Relaxed structures from a DFT study of N on O's site in amorphous In-Ga-Zn oxide (In:Ga:Zn = 1:4:1)

They can include metastable forms and reference structures, such as a clean host or a free molecule. Learned potentials proposed many of the starting structures, and made any amorphous part.

A periodic cell (Ga48In12NO101Zn12, charge -1), relaxed in r2SCAN:
174
Lattice="12.821 0 0 0 12.821 0 0 0 12.821" pbc="T T T"
O 10.87 1.603 0.186
O 6.16 1.985 0.203
O 6.083 5.004 0.196
Ga 4.461 1.264 0.315
O 11.895 11.398 0.253
O 0.252 7.798 0.512
O 10.418 9.004 0.494
In 3.643 11.198 0.488
O 8.769 3.812 0.553
O 1.412 4.877 0.611
Ga 12.668 1.606 0.658
In 4.532 6.351 0.746
O 2.771 7.419 0.805
Ga 6.918 3.482 0.902
O 10.593 6.271 0.86
Zn 7.659 7.395 0.881
O 7.651 9.338 1.185
O 1.703 10.386 1.25
O 3.356 2.732 1.29
Ga 11.508 7.788 1.548
O 0.722 0.256 1.555
O 3.846 0.13 1.722
Ga 9.485 5.097 1.738
Ga 8.051 12.785 1.73
Ga 1.457 8.619 1.8
Ga 9.329 9.846 1.751
Ga 0.117 11.27 1.848
Zn 10.019 2.291 1.886
O 5.898 7.509 1.854
O 12.79 2.933 2.027
O 4.497 10.145 2.148
Ga 0.564 4.697 2.248
O 8.261 1.687 2.345
Ga 6.127 9.322 2.267
Zn 2.34 1.035 2.493
O 8.246 6.251 2.461
O 12.42 9.256 2.458
N 9.295 11.495 2.633
O 6.627 3.79 2.715
O 6.59 12.244 2.728
O 4.248 5.488 2.814
O 12.475 6.244 2.77
O 10.338 3.981 2.874
Zn 3.515 3.654 3.048
Zn 6.28 5.676 3.012
O 10.99 1.118 3.104
O 10.011 8.589 3.104
Zn 5.168 0.511 3.581
Ga 12.485 1.994 3.608
O 1.728 4.41 3.622
O 1.812 8.024 3.554
O 12.161 11.458 3.623
Ga 7.538 2.57 3.803
O 6.956 9.744 3.914
Ga 3.808 10.405 3.866
Ga 7.781 11.412 3.929
O 3.668 1.892 3.981
Ga 11.339 9.669 4.036
Ga 10.435 12.449 4.031
O 1.153 1.06 4.147
O 2.03 10.905 4.148
In 3.357 6.803 4.181
In 8.722 7.236 4.249
Ga 12.177 6.706 4.499
O 4.316 8.702 4.522
Ga 10.309 4.184 4.731
O 10.43 6.108 4.741
O 6.536 6.611 4.687
O 6.398 1.572 4.773
O 4.586 11.804 4.78
O 8.755 12.613 4.944
O 12.022 3.131 5.008
O 8.612 3.443 5.024
Ga 0.704 12.221 4.981
O 12.215 8.406 5.135
In 1.295 9.313 5.262
Zn 1.062 4.268 5.426
O 10.422 10.427 5.51
O 11.636 0.231 5.631
Ga 2.877 1.523 5.611
In 6.185 8.694 5.582
O 2.671 5.802 5.899
O 8.238 8.318 5.897
O 0.042 5.966 6.152
Ga 6.159 5.781 6.315
O 0.318 10.913 6.307
O 1.908 0.123 6.376
Zn 5.76 2.437 6.351
O 2.308 3.122 6.444
O 5.09 4.294 6.357
Ga 11.531 1.923 6.533
O 10.436 4.325 6.645
Ga 4.886 12.005 6.576
O 2.409 8.369 6.735
O 4.375 1.055 6.771
In 8.323 0.434 6.902
O 7.781 5.308 6.923
Ga 11.328 11.502 6.927
O 6.683 12.029 6.943
O 9.789 1.892 7.044
Ga 8.754 3.515 7.049
O 5.315 7.265 7.047
O 5.115 9.957 6.984
In 9.744 9.03 7.084
Ga 3.459 4.501 7.196
Ga 11.286 5.792 7.257
Ga 1.516 6.804 7.273
O 7.276 2.363 7.622
Ga 4.054 8.516 7.578
O 12.675 2.627 7.749
O 9.682 11.965 7.844
O 10.013 6.997 7.859
Ga 1.268 12.363 7.994
O 11.298 9.954 8.156
O 12.286 12.693 8.173
Zn 1.749 2.534 8.33
O 2.535 5.698 8.393
O 0.369 7.787 8.449
O 8.248 9.673 8.437
Ga 8.567 5.928 8.468
In 6.37 10.817 8.675
O 4.44 11.849 8.683
Zn 4.289 1.038 8.787
O 3.666 3.333 8.77
O 12.098 5.282 8.797
Ga 0.083 9.538 8.91
O 1.503 10.746 8.873
O 8.771 4.145 8.977
O 2.235 0.768 9.167
Ga 12.137 3.558 9.341
O 3.755 8.787 9.344
Ga 7.268 2.973 9.469
Ga 9.199 11.271 9.532
Ga 11.527 0.5 9.714
O 7.6 6.877 9.688
O 7.547 12.096 9.817
O 5.673 1.812 9.91
O 1.085 3.514 9.947
O 11.067 2.234 9.976
Zn 12.422 6.769 9.969
Ga 8.007 8.642 10
Ga 2.135 5.012 10.064
In 3.225 10.825 10.072
O 6.155 4.36 10.239
O 6.36 9.412 10.299
Ga 4.558 3.288 10.451
O 10.393 12.21 10.59
O 8.146 2.081 10.823
Ga 4.843 8.555 10.847
O 9.309 9.735 10.76
O 12.514 9.858 10.8
O 0.09 0.229 10.908
O 1.277 6.408 10.895
O 10.955 7.472 10.945
Ga 1.848 0.974 11.052
O 10.835 4.643 11.267
Ga 6.683 5.806 11.293
In 6.857 0.477 11.422
O 3.377 4.54 11.414
Ga 10.896 9.214 11.543
O 3.476 1.953 11.553
In 9.831 2.913 11.568
O 5.262 6.997 11.624
Ga 0.318 11.39 11.69
O 2.172 11.922 11.662
O 3.854 9.778 11.775
Ga 10.089 6.155 11.879
O 8.259 6.495 12.13
O 5.018 12.505 12.174
O 1.071 2.207 12.286
Zn 10.29 12.495 12.513
Ga 2.432 3.414 12.66
Ga 1.419 6.574 12.674
O 8.385 12.62 12.793

A periodic cell (Ga48In12NO101Zn12, charge -1), relaxed in HSE06:
174
Lattice="12.821 0 0 0 12.821 0 0 0 12.821" pbc="T T T"
O 10.873 1.617 0.185
O 6.156 2.001 0.206
O 6.065 5.021 0.207
Ga 4.466 1.262 0.31
O 11.91 11.411 0.251
O 0.262 7.78 0.521
O 10.427 9.028 0.486
In 3.653 11.199 0.481
O 8.756 3.821 0.561
O 1.419 4.867 0.617
Ga 12.671 1.615 0.655
In 4.54 6.38 0.76
O 2.774 7.412 0.793
Ga 6.907 3.5 0.901
O 10.568 6.297 0.877
Zn 7.661 7.401 0.893
O 7.658 9.343 1.196
O 3.359 2.733 1.286
O 1.71 10.387 1.258
Ga 11.509 7.802 1.535
O 0.715 0.267 1.56
O 3.835 0.126 1.698
Ga 9.473 5.101 1.743
Ga 8.057 12.793 1.741
Ga 1.456 8.62 1.798
Ga 9.335 9.849 1.753
Ga 0.126 11.279 1.841
Zn 10.023 2.295 1.895
O 5.898 7.525 1.858
O 12.773 2.933 2.027
O 4.506 10.158 2.149
Ga 0.566 4.688 2.249
Ga 6.133 9.334 2.269
O 8.27 1.687 2.362
O 12.421 9.249 2.449
Zn 2.344 1.029 2.494
O 8.245 6.258 2.474
N 9.298 11.495 2.636
O 6.628 3.798 2.714
O 6.601 12.254 2.736
O 4.243 5.51 2.828
O 12.486 6.228 2.779
O 10.327 3.99 2.876
Zn 3.512 3.657 3.041
Zn 6.278 5.683 3.023
O 10.99 1.11 3.109
O 10.014 8.597 3.103
O 1.834 8.038 3.546
Zn 5.177 0.512 3.603
Ga 12.485 1.986 3.604
O 1.721 4.376 3.618
O 12.166 11.448 3.616
Ga 7.537 2.584 3.801
O 6.943 9.755 3.919
Ga 3.818 10.405 3.867
Ga 7.787 11.407 3.922
O 3.657 1.88 3.984
Ga 11.348 9.667 4.032
Ga 10.436 12.443 4.031
O 1.143 1.049 4.147
In 3.361 6.82 4.189
In 8.734 7.24 4.247
O 2.046 10.901 4.166
Ga 12.173 6.703 4.496
O 4.324 8.704 4.528
Ga 10.303 4.183 4.73
O 10.429 6.11 4.737
O 6.547 6.613 4.698
O 6.394 1.597 4.772
O 4.593 11.798 4.789
O 12.007 3.119 5.001
O 8.608 3.449 5.024
Ga 0.704 12.216 4.981
O 8.758 12.586 4.955
O 12.24 8.406 5.11
In 1.303 9.314 5.258
Zn 1.073 4.275 5.424
O 10.435 10.412 5.513
O 11.63 0.217 5.63
Ga 2.878 1.518 5.617
In 6.192 8.691 5.579
O 2.666 5.811 5.889
O 8.245 8.335 5.873
O 0.036 5.97 6.156
Ga 6.157 5.786 6.321
O 0.323 10.909 6.299
O 1.897 0.13 6.379
Zn 5.763 2.438 6.367
O 2.313 3.122 6.444
O 5.086 4.304 6.372
Ga 11.524 1.915 6.513
O 10.428 4.33 6.637
Ga 4.902 12.004 6.579
O 2.409 8.372 6.732
O 4.372 1.047 6.777
In 8.34 0.428 6.899
O 7.768 5.305 6.934
Ga 11.331 11.49 6.925
O 9.786 1.893 7.025
Ga 8.75 3.515 7.048
O 5.314 7.276 7.038
O 5.134 9.962 6.98
O 6.681 12.062 6.985
In 9.731 9.036 7.083
Ga 3.454 4.504 7.195
Ga 11.278 5.79 7.254
Ga 1.513 6.811 7.272
O 7.284 2.36 7.628
Ga 4.061 8.53 7.568
O 12.67 2.602 7.734
O 10.003 6.998 7.838
O 9.684 11.962 7.851
Ga 1.262 12.359 7.993
O 11.301 9.939 8.136
O 12.283 12.677 8.178
Zn 1.754 2.525 8.325
O 2.518 5.691 8.382
O 8.237 9.678 8.422
Ga 8.568 5.925 8.466
O 0.373 7.782 8.461
In 6.372 10.831 8.687
O 4.437 11.829 8.695
Zn 4.294 1.015 8.797
O 3.66 3.348 8.773
O 12.057 5.267 8.803
Ga 0.076 9.532 8.907
O 1.495 10.74 8.869
O 8.766 4.144 8.968
O 2.234 0.76 9.165
Ga 12.139 3.537 9.307
O 3.76 8.788 9.335
Ga 7.271 2.974 9.472
Ga 9.197 11.28 9.539
Ga 11.529 0.501 9.712
O 7.618 6.877 9.691
O 7.546 12.081 9.849
O 5.673 1.816 9.908
O 1.075 3.51 9.924
O 11.069 2.234 9.977
Zn 12.421 6.745 9.976
Ga 8 8.645 9.975
Ga 2.135 4.997 10.054
In 3.21 10.808 10.061
O 6.16 4.355 10.256
O 6.358 9.406 10.279
Ga 4.558 3.285 10.443
O 10.397 12.214 10.59
O 9.315 9.724 10.73
O 8.147 2.086 10.828
Ga 4.844 8.559 10.839
O 12.502 9.86 10.793
O 0.095 0.227 10.899
O 1.274 6.379 10.902
O 10.956 7.461 10.959
Ga 1.854 0.962 11.052
O 10.802 4.646 11.3
Ga 6.671 5.81 11.303
In 6.867 0.482 11.437
O 3.368 4.517 11.4
Ga 10.888 9.205 11.53
O 3.477 1.937 11.552
In 9.83 2.914 11.568
O 5.258 7.007 11.626
O 2.167 11.908 11.647
Ga 0.31 11.391 11.677
O 3.867 9.795 11.76
Ga 10.07 6.161 11.895
O 8.242 6.497 12.136
O 5.042 12.509 12.187
O 1.078 2.2 12.282
Zn 10.295 12.51 12.511
Ga 2.436 3.405 12.658
Ga 1.424 6.558 12.676
O 8.39 12.633 12.807
